Relaxed crystal structures

Ga (Cmcm), relaxed in PBE:
{"group": "Cmcm", "cell": {"a": 10.727, "b": 13.637, "c": 5.258}, "sites": [["Ga", "4c", 0, 0.0015, 0.25], ["Ga", "4c", 0, 0.7874, 0.25], ["Ga", "8f", 0, 0.3931, 0.0025], ["Ga", "8g", 0.1247, 0.2058, 0.25], ["Ga", "8g", 0.2222, 0.5513, 0.25], ["Ga", "8g", 0.2284, 0.8605, 0.25]]}

GaSb (F-43m), relaxed in PBE:
{"group": "F-43m", "cell": {"a": 6.214}, "sites": [["Ga", "4a", 0, 0, 0], ["Sb", "4c", 0.25, 0.25, 0.25]]}

NbGa3 (I4/mmm), relaxed in PBE:
{"group": "I4/mmm", "cell": {"a": 3.825, "c": 8.801}, "sites": [["Nb", "2a", 0, 0, 0], ["Ga", "2b", 0, 0, 0.5], ["Ga", "4d", 0, 0.5, 0.25]]}

FeGa2 (Fddd), relaxed in PBE:
{"group": "Fddd", "origin": 1, "cell": {"a": 8.098, "b": 4.73, "c": 8.529}, "sites": [["Fe", "8a", 0, 0, 0], ["Ga", "16e", 0.325, 0, 0]]}

Ga2BiSb (R3m), relaxed in PBE:
{"group": "R3m", "cell": {"a": 4.474, "c": 21.957}, "sites": [["Ga", "3a", 0, 0, 0], ["Sb", "3a", 0, 0, 0.1228], ["Ga", "3a", 0, 0, 0.4957], ["Bi", "3a", 0, 0, 0.6226]]}

Ga2BiSb (I-42d), relaxed in PBE:
{"group": "I-42d", "cell": {"a": 6.333, "c": 12.644}, "sites": [["Sb", "4a", 0, 0, 0], ["Bi", "4b", 0, 0, 0.5], ["Ga", "8d", 0.2394, 0.25, 0.125]]}

Ga4BiSb3 (I-42m), relaxed in PBE:
{"group": "I-42m", "cell": {"a": 6.272, "c": 12.543}, "sites": [["Bi", "2a", 0, 0, 0], ["Sb", "2b", 0, 0, 0.5], ["Sb", "4d", 0, 0.5, 0.25], ["Ga", "8i", 0.2552, 0.2552, 0.1269]]}

Ga2SbAs (R3m), relaxed in PBE:
{"group": "R3m", "cell": {"a": 4.235, "c": 20.756}, "sites": [["Ga", "3a", 0, 0, 0], ["As", "3a", 0, 0, 0.1199], ["Ga", "3a", 0, 0, 0.4904], ["Sb", "3a", 0, 0, 0.62]]}

Ga4SbAs3 (P-43m), relaxed in PBE:
{"group": "P-43m", "cell": {"a": 5.867}, "sites": [["Sb", "1a", 0, 0, 0], ["As", "3c", 0, 0.5, 0.5], ["Ga", "4e", 0.2583, 0.2583, 0.2583]]}

RuGa2 (P6222), relaxed in PBE:
{"group": "P6_222", "cell": {"a": 4.766, "c": 6.606}, "sites": [["Ru", "3d", 0.5, 0, 0.5], ["Ga", "6j", 0.1701, 0.3402, 0.5]]}
